Relaxed surfaces of WV3Ta4Si16 (P222)

Miller indices refer to the conventional cell with roughly a = 8.4 Å, b = 4.7 Å, c = 8.5 Å. A slab's termination, or an adsorbate's site, needn't be the most stable one. Unless it was free, the lattice is the bulk crystal's, which may come from another functional.

A (311) slab (64 Si, 16 Ta, 12 V and 4 W atoms), relaxed in RPBE with the first 48 atoms held:
96
Lattice="9.8088 0 0 3.0395 14.9726 0 0 0 22.6435" pbc="T T F"
Si 1.301 4.354 6.25
Si 6.205 4.351 6.248
Si 7.735 11.843 6.221
Si 2.806 11.889 6.241
Si 2.524 1.876 6.277
Si 7.417 1.888 6.28
Si 4.044 9.317 6.291
Si 8.947 9.36 6.298
Ta 5.151 6.887 6.463
Ta 10.058 6.901 6.467
Ta 6.672 14.379 6.457
Ta 11.57 14.4 6.472
Si 4.921 1.632 6.708
Si 9.826 1.653 6.687
Si 6.463 9.071 6.734
Si 11.346 9.119 6.717
Si 2.697 6.337 6.785
Si 7.605 6.338 6.775
Si 9.121 13.823 6.781
Si 4.212 13.865 6.79
V 3.773 4 7.043
V 8.68 4.004 7.044
W 5.29 11.492 7.037
V 10.187 11.481 7.04
Si 2.484 0.444 8.52
Si 7.325 0.454 8.527
Si 3.97 7.912 8.55
Ta 1.327 2.89 8.596
Ta 6.225 2.897 8.601
Si 8.878 7.919 8.554
Ta 2.846 10.368 8.607
Ta 7.746 10.376 8.612
Si 10.009 5.35 8.655
Si 5.096 5.35 8.656
Si 6.632 12.841 8.701
Si 11.512 12.792 8.668
Si 2.648 5.065 9.074
Si 7.552 5.072 9.064
Si 4.168 12.53 9.107
Si 9.072 12.552 9.073
W 0 0 9.184
V 4.904 0 9.184
V 1.52 7.486 9.184
V 6.424 7.486 9.184
Si 3.776 2.42 9.294
Si 8.681 2.443 9.261
Si 5.296 9.9 9.303
Si 10.2 9.907 9.293
Si 10.031 3.847 10.903
Si 5.064 3.865 10.913
Si 6.614 11.334 10.935
Si 11.511 11.323 10.937
Si 6.197 1.232 11.027
Ta 3.983 6.318 10.973
Ta 8.907 6.304 10.974
Si 2.807 8.766 11.017
Si 7.727 8.764 11.017
Ta 5.512 13.796 10.985
Ta 10.424 13.79 10.975
Si 1.318 1.279 11.06
Si 3.757 1.013 11.415
Si 8.669 0.993 11.421
Si 5.271 8.506 11.418
Si 10.173 8.502 11.428
V 2.641 3.421 11.507
W 7.547 3.419 11.506
V 4.153 10.916 11.506
V 9.055 10.914 11.512
Si 1.555 5.826 11.609
Si 6.456 5.864 11.567
Si 3.075 13.306 11.626
Si 7.978 13.317 11.611
Ta 5.088 2.296 13.188
Ta 9.981 2.292 13.19
Ta 6.606 9.792 13.188
Ta 11.507 9.794 13.195
Si 3.916 4.686 13.432
Si 7.712 7.348 13.401
Si 2.749 7.361 13.396
Si 5.449 12.215 13.396
Si 10.353 12.217 13.392
Si 4.306 14.824 13.392
Si 9.21 14.818 13.387
Si 8.828 4.723 13.462
W 5.226 6.877 13.49
V 10.119 6.872 13.49
V 6.741 14.367 13.495
V 11.642 14.365 13.487
Si 1.467 4.527 13.791
Si 6.366 4.54 13.841
Si 2.987 12.02 13.809
Si 7.891 12.022 13.796
Si 2.645 1.888 13.864
Si 7.543 1.88 13.886
Si 4.167 9.361 13.878
Si 9.071 9.365 13.866

A (311) slab with H added as an adsorbate (1 H, 64 Si, 16 Ta, 12 V and 4 W atoms), relaxed in RPBE with the first 48 atoms held:
97
Lattice="9.8088 0 0 3.0395 14.9726 0 0 0 22.6435" pbc="T T F"
Si 1.301 4.354 6.25
Si 6.205 4.351 6.248
Si 7.735 11.843 6.221
Si 2.806 11.889 6.241
Si 2.524 1.876 6.277
Si 7.417 1.888 6.28
Si 4.044 9.317 6.291
Si 8.947 9.36 6.298
Ta 5.151 6.887 6.463
Ta 10.058 6.901 6.467
Ta 6.672 14.379 6.457
Ta 11.57 14.4 6.472
Si 4.921 1.632 6.708
Si 9.826 1.653 6.687
Si 6.463 9.071 6.734
Si 11.346 9.119 6.717
Si 2.697 6.337 6.785
Si 7.605 6.338 6.775
Si 9.121 13.823 6.781
Si 4.212 13.865 6.79
V 3.773 4 7.043
V 8.68 4.004 7.044
W 5.29 11.492 7.037
V 10.187 11.481 7.04
Si 2.484 0.444 8.52
Si 7.325 0.454 8.527
Si 3.97 7.912 8.55
Ta 1.327 2.89 8.596
Ta 6.225 2.897 8.601
Si 8.878 7.919 8.554
Ta 2.846 10.368 8.607
Ta 7.746 10.376 8.612
Si 10.009 5.35 8.655
Si 5.096 5.35 8.656
Si 6.632 12.841 8.701
Si 11.512 12.792 8.668
Si 2.648 5.065 9.074
Si 7.552 5.072 9.064
Si 4.168 12.53 9.107
Si 9.072 12.552 9.073
W 0 0 9.184
V 4.904 0 9.184
V 1.52 7.486 9.184
V 6.424 7.486 9.184
Si 3.776 2.42 9.294
Si 8.681 2.443 9.261
Si 5.296 9.9 9.303
Si 10.2 9.907 9.293
Si 5.068 3.873 10.919
Si 10.031 3.851 10.902
Ta 3.972 6.315 10.948
Si 6.611 11.331 10.938
Si 11.508 11.323 10.935
Si 6.195 1.234 11.029
Ta 8.901 6.298 10.979
Si 2.801 8.761 11.022
Si 7.719 8.757 11.023
Ta 5.513 13.797 10.987
Ta 10.423 13.79 10.976
Si 1.317 1.276 11.058
Si 3.756 1.016 11.417
Si 8.667 0.993 11.42
Si 5.252 8.508 11.408
Si 10.163 8.498 11.424
V 2.637 3.421 11.506
W 7.55 3.418 11.49
V 4.148 10.915 11.491
V 9.055 10.911 11.509
Si 1.556 5.832 11.612
Si 6.446 5.881 11.594
Si 3.073 13.308 11.621
Si 7.979 13.314 11.614
Ta 5.089 2.302 13.191
Ta 9.982 2.293 13.186
Ta 6.594 9.772 13.192
Ta 11.501 9.786 13.19
Si 3.914 4.701 13.415
Si 2.763 7.346 13.416
Si 5.451 12.205 13.385
Si 10.354 12.212 13.392
Si 4.306 14.823 13.398
Si 9.211 14.825 13.386
Si 8.812 4.716 13.47
V 10.121 6.874 13.492
Si 7.709 7.338 13.474
V 6.742 14.362 13.495
V 11.644 14.362 13.49
W 5.234 6.882 13.589
Si 1.463 4.526 13.782
Si 6.385 4.528 13.846
Si 2.991 12.006 13.798
Si 7.889 12.01 13.793
Si 2.647 1.888 13.865
Si 7.545 1.9 13.882
Si 4.148 9.375 13.87
Si 9.067 9.372 13.858
H 5.102 6.374 15.265

A (311) slab with H added as an adsorbate (1 H, 64 Si, 16 Ta, 12 V and 4 W atoms), relaxed in RPBE with the first 48 atoms held:
97
Lattice="9.8088 0 0 3.0395 14.9726 0 0 0 22.6435" pbc="T T F"
Si 2.646 1.884 6.3
Si 7.543 1.879 6.27
Si 6.359 4.541 6.303
Si 4.166 9.36 6.291
Si 9.071 9.361 6.306
Si 2.979 12.019 6.345
Si 1.463 4.531 6.357
Si 7.883 12.02 6.355
Si 3.917 4.698 6.747
Si 8.829 4.737 6.715
W 5.226 6.887 6.658
V 10.123 6.884 6.654
V 6.74 14.372 6.653
V 11.642 14.367 6.652
Si 7.715 7.348 6.775
Si 2.752 7.36 6.774
Si 5.449 12.226 6.783
Si 10.352 12.226 6.785
Si 4.307 14.825 6.777
Si 9.211 14.82 6.78
Ta 5.09 2.299 6.985
Ta 9.985 2.298 6.978
Ta 6.607 9.793 6.988
Ta 11.509 9.795 6.985
Si 1.52 5.835 8.529
Si 3.04 13.315 8.52
Si 7.944 13.322 8.53
V 2.648 3.415 8.64
W 7.552 3.415 8.64
Si 6.424 5.858 8.563
V 4.168 10.901 8.64
V 9.072 10.901 8.64
Si 8.681 0.971 8.717
Si 10.2 8.48 8.749
Si 3.776 0.994 8.75
Si 5.296 8.487 8.759
Si 1.336 1.283 9.123
Si 6.216 1.234 9.156
Ta 3.969 6.311 9.223
Ta 8.879 6.304 9.228
Si 2.839 8.765 9.168
Si 7.753 8.764 9.168
Ta 5.49 13.791 9.211
Ta 10.398 13.783 9.217
Si 5.069 3.868 9.297
Si 10.036 3.858 9.303
Si 6.622 11.333 9.269
Si 11.522 11.327 9.274
Si 3.774 2.414 10.915
Si 8.671 2.43 10.92
Si 5.306 9.886 10.924
Si 10.21 9.894 10.922
V 4.865 0.007 11.017
W 9.794 0.016 11
V 6.388 7.48 11
V 11.288 7.49 11.03
Si 4.181 12.526 11.046
Si 2.665 5.07 11.104
Si 7.564 5.087 11.119
Si 9.081 12.567 11.103
Si 6.656 12.833 11.445
Ta 1.319 2.875 11.524
Si 5.123 5.338 11.491
Si 10.041 5.338 11.475
Ta 7.765 10.354 11.549
Si 11.548 12.798 11.49
Ta 6.228 2.875 11.559
Si 8.837 7.894 11.647
Ta 2.854 10.347 11.57
Si 2.443 0.425 11.712
Si 7.302 0.422 11.679
Si 3.937 7.878 11.666
V 3.782 3.991 13.134
V 8.708 3.997 13.107
W 5.299 11.486 13.128
V 10.201 11.479 13.123
Si 4.215 13.828 13.343
Si 4.942 1.611 13.45
Si 2.719 6.308 13.438
Si 7.624 6.315 13.413
Si 6.474 9.065 13.447
Si 9.132 13.8 13.374
Si 9.862 1.671 13.509
Si 11.362 9.117 13.486
Ta 5.169 6.87 13.706
Ta 10.078 6.891 13.679
Ta 11.586 14.399 13.713
Ta 6.675 14.381 13.768
Si 2.536 1.902 13.859
Si 7.44 1.895 13.89
Si 1.309 4.316 13.906
Si 6.22 4.325 13.915
Si 4.053 9.303 13.897
Si 8.956 9.354 13.872
Si 7.734 11.818 13.936
Si 2.812 11.869 13.937
H 2.757 0.596 15.024

A (311) slab with N added as an adsorbate (1 N, 64 Si, 16 Ta, 12 V and 4 W atoms), relaxed in RPBE with the first 48 atoms held:
97
Lattice="9.8088 0 0 3.0395 14.9726 0 0 0 22.6435" pbc="T T F"
Si 2.646 1.884 6.3
Si 7.543 1.879 6.27
Si 6.359 4.541 6.303
Si 4.166 9.36 6.291
Si 9.071 9.361 6.306
Si 2.979 12.019 6.345
Si 1.463 4.531 6.357
Si 7.883 12.02 6.355
Si 3.917 4.698 6.747
Si 8.829 4.737 6.715
W 5.226 6.887 6.658
V 10.123 6.884 6.654
V 6.74 14.372 6.653
V 11.642 14.367 6.652
Si 7.715 7.348 6.775
Si 2.752 7.36 6.774
Si 5.449 12.226 6.783
Si 10.352 12.226 6.785
Si 4.307 14.825 6.777
Si 9.211 14.82 6.78
Ta 5.09 2.299 6.985
Ta 9.985 2.298 6.978
Ta 6.607 9.793 6.988
Ta 11.509 9.795 6.985
Si 1.52 5.835 8.529
Si 3.04 13.315 8.52
Si 7.944 13.322 8.53
V 2.648 3.415 8.64
W 7.552 3.415 8.64
Si 6.424 5.858 8.563
V 4.168 10.901 8.64
V 9.072 10.901 8.64
Si 8.681 0.971 8.717
Si 10.2 8.48 8.749
Si 3.776 0.994 8.75
Si 5.296 8.487 8.759
Si 1.336 1.283 9.123
Si 6.216 1.234 9.156
Ta 3.969 6.311 9.223
Ta 8.879 6.304 9.228
Si 2.839 8.765 9.168
Si 7.753 8.764 9.168
Ta 5.49 13.791 9.211
Ta 10.398 13.783 9.217
Si 5.069 3.868 9.297
Si 10.036 3.858 9.303
Si 6.622 11.333 9.269
Si 11.522 11.327 9.274
Si 3.754 2.409 10.907
Si 8.66 2.43 10.925
Si 5.312 9.9 10.916
Si 10.211 9.894 10.912
V 4.845 0.009 11.029
W 9.763 0 11.011
Si 2.655 5.017 11.038
V 6.424 7.489 10.966
V 11.326 7.48 10.975
Si 7.559 5.066 11.081
Si 4.176 12.531 11.056
Si 9.078 12.558 11.103
Si 5.123 5.365 11.482
Si 10.033 5.357 11.488
Si 6.65 12.83 11.457
Si 11.534 12.781 11.494
Ta 1.301 2.868 11.564
Ta 6.204 2.879 11.568
Si 3.967 7.906 11.648
Ta 2.853 10.341 11.569
Ta 7.761 10.343 11.565
Si 2.42 0.431 11.691
Si 7.28 0.433 11.689
Si 8.883 7.892 11.659
V 8.702 4.018 13.117
Si 2.593 6.399 13.104
W 5.287 11.463 13.134
V 10.186 11.461 13.131
V 3.804 4.094 13.212
Si 7.567 6.365 13.238
Si 4.924 1.569 13.444
Si 6.437 9.026 13.442
Si 4.209 13.827 13.398
Si 9.126 13.79 13.434
Si 9.835 1.666 13.517
Si 11.329 9.121 13.474
Ta 6.667 14.362 13.701
Ta 11.574 14.389 13.7
Ta 5.071 6.742 13.83
Ta 10.022 6.875 13.758
Si 2.528 1.898 13.913
Si 6.403 4.194 13.925
Si 1.295 4.33 13.932
Si 4.021 9.293 13.918
Si 8.929 9.341 13.887
Si 2.795 11.852 13.94
Si 7.421 1.835 13.96
Si 7.725 11.82 13.957
N 4.989 4.889 14.682

A (311) slab with N added as an adsorbate (1 N, 64 Si, 16 Ta, 12 V and 4 W atoms), relaxed in RPBE with the first 48 atoms held:
97
Lattice="9.8088 0 0 3.0395 14.9726 0 0 0 22.6435" pbc="T T F"
Si 2.646 1.884 6.3
Si 7.543 1.879 6.27
Si 6.359 4.541 6.303
Si 4.166 9.36 6.291
Si 9.071 9.361 6.306
Si 2.979 12.019 6.345
Si 1.463 4.531 6.357
Si 7.883 12.02 6.355
Si 3.917 4.698 6.747
Si 8.829 4.737 6.715
W 5.226 6.887 6.658
V 10.123 6.884 6.654
V 6.74 14.372 6.653
V 11.642 14.367 6.652
Si 7.715 7.348 6.775
Si 2.752 7.36 6.774
Si 5.449 12.226 6.783
Si 10.352 12.226 6.785
Si 4.307 14.825 6.777
Si 9.211 14.82 6.78
Ta 5.09 2.299 6.985
Ta 9.985 2.298 6.978
Ta 6.607 9.793 6.988
Ta 11.509 9.795 6.985
Si 1.52 5.835 8.529
Si 3.04 13.315 8.52
Si 7.944 13.322 8.53
V 2.648 3.415 8.64
W 7.552 3.415 8.64
Si 6.424 5.858 8.563
V 4.168 10.901 8.64
V 9.072 10.901 8.64
Si 8.681 0.971 8.717
Si 10.2 8.48 8.749
Si 3.776 0.994 8.75
Si 5.296 8.487 8.759
Si 1.336 1.283 9.123
Si 6.216 1.234 9.156
Ta 3.969 6.311 9.223
Ta 8.879 6.304 9.228
Si 2.839 8.765 9.168
Si 7.753 8.764 9.168
Ta 5.49 13.791 9.211
Ta 10.398 13.783 9.217
Si 5.069 3.868 9.297
Si 10.036 3.858 9.303
Si 6.622 11.333 9.269
Si 11.522 11.327 9.274
Si 3.767 2.423 10.923
Si 5.31 9.892 10.918
Si 10.207 9.896 10.913
W 12.828 14.933 10.948
V 4.882 0.038 11.043
Si 8.69 2.396 10.977
V 6.384 7.485 11.006
V 11.292 7.494 11.012
Si 4.187 12.502 11.019
Si 2.657 5.057 11.103
Si 7.553 5.087 11.094
Si 9.082 12.567 11.093
Si 6.659 12.857 11.449
Si 5.113 5.335 11.489
Si 10.039 5.358 11.458
Ta 7.762 10.363 11.543
Si 11.548 12.754 11.453
Ta 1.308 2.87 11.613
Ta 6.23 2.878 11.554
Si 3.939 7.881 11.643
Si 8.842 7.902 11.627
Ta 2.855 10.332 11.553
Si 7.325 0.402 11.698
Si 2.426 0.452 11.709
V 3.776 4.012 13.143
V 8.715 4.101 13.122
W 5.299 11.494 13.113
V 10.187 11.472 13.104
Si 4.196 13.841 13.248
Si 2.724 6.375 13.392
Si 7.612 6.378 13.371
Si 9.126 13.781 13.376
Si 6.469 9.09 13.453
Si 11.353 9.147 13.486
Si 5.009 1.654 13.594
Ta 5.164 6.895 13.702
Ta 10.073 6.914 13.675
Ta 6.661 14.381 13.727
Ta 11.575 14.356 13.778
Si 2.511 1.854 13.921
Si 6.184 4.389 13.949
Si 4.041 9.323 13.884
Si 8.947 9.364 13.874
Si 7.73 11.803 13.943
Si 2.807 11.865 13.9
Si 7.393 2.188 14.026
Si 9.923 2.183 14.03
Si 1.339 4.426 13.955
N 8.695 1.088 14.781

A (311) slab (64 Si, 16 Ta, 12 V and 4 W atoms), relaxed in RPBE with the first 48 atoms held:
96
Lattice="9.8088 0 0 3.0395 14.9726 0 0 0 22.6435" pbc="T T F"
Si 2.646 1.884 6.3
Si 7.543 1.879 6.27
Si 6.359 4.541 6.303
Si 4.166 9.36 6.291
Si 9.071 9.361 6.306
Si 2.979 12.019 6.345
Si 1.463 4.531 6.357
Si 7.883 12.02 6.355
Si 3.917 4.698 6.747
Si 8.829 4.737 6.715
W 5.226 6.887 6.658
V 10.123 6.884 6.654
V 6.74 14.372 6.653
V 11.642 14.367 6.652
Si 7.715 7.348 6.775
Si 2.752 7.36 6.774
Si 5.449 12.226 6.783
Si 10.352 12.226 6.785
Si 4.307 14.825 6.777
Si 9.211 14.82 6.78
Ta 5.09 2.299 6.985
Ta 9.985 2.298 6.978
Ta 6.607 9.793 6.988
Ta 11.509 9.795 6.985
Si 1.52 5.835 8.529
Si 3.04 13.315 8.52
Si 7.944 13.322 8.53
V 2.648 3.415 8.64
W 7.552 3.415 8.64
Si 6.424 5.858 8.563
V 4.168 10.901 8.64
V 9.072 10.901 8.64
Si 8.681 0.971 8.717
Si 10.2 8.48 8.749
Si 3.776 0.994 8.75
Si 5.296 8.487 8.759
Si 1.336 1.283 9.123
Si 6.216 1.234 9.156
Ta 3.969 6.311 9.223
Ta 8.879 6.304 9.228
Si 2.839 8.765 9.168
Si 7.753 8.764 9.168
Ta 5.49 13.791 9.211
Ta 10.398 13.783 9.217
Si 5.069 3.868 9.297
Si 10.036 3.858 9.303
Si 6.622 11.333 9.269
Si 11.522 11.327 9.274
Si 3.78 2.412 10.916
Si 8.68 2.43 10.923
Si 5.309 9.887 10.921
Si 10.212 9.89 10.922
V 4.861 0.004 11.021
W 9.773 0.002 11.003
V 6.389 7.483 10.994
V 11.291 7.485 11.017
Si 2.662 5.07 11.101
Si 7.565 5.091 11.12
Si 4.185 12.528 11.053
Si 9.089 12.559 11.101
Si 6.661 12.835 11.449
Ta 6.234 2.881 11.549
Si 5.125 5.344 11.484
Si 10.041 5.34 11.486
Ta 7.766 10.352 11.548
Si 11.547 12.785 11.486
Ta 1.332 2.865 11.559
Si 8.842 7.884 11.649
Ta 2.857 10.344 11.567
Si 2.435 0.422 11.677
Si 7.289 0.428 11.674
Si 3.937 7.876 11.66
V 3.788 3.999 13.115
V 8.694 4.001 13.113
W 5.301 11.487 13.127
V 10.202 11.475 13.124
Si 2.714 6.313 13.422
Si 7.62 6.317 13.429
Si 6.475 9.066 13.446
Si 4.225 13.846 13.397
Si 9.139 13.8 13.416
Si 4.931 1.638 13.472
Si 9.832 1.655 13.491
Si 11.359 9.111 13.474
Ta 5.165 6.872 13.7
Ta 10.073 6.886 13.693
Ta 6.688 14.374 13.694
Ta 11.585 14.393 13.691
Si 2.528 1.874 13.889
Si 7.421 1.887 13.887
Si 1.307 4.326 13.907
Si 6.211 4.326 13.905
Si 4.053 9.306 13.892
Si 8.954 9.351 13.875
Si 7.741 11.821 13.94
Si 2.812 11.871 13.927
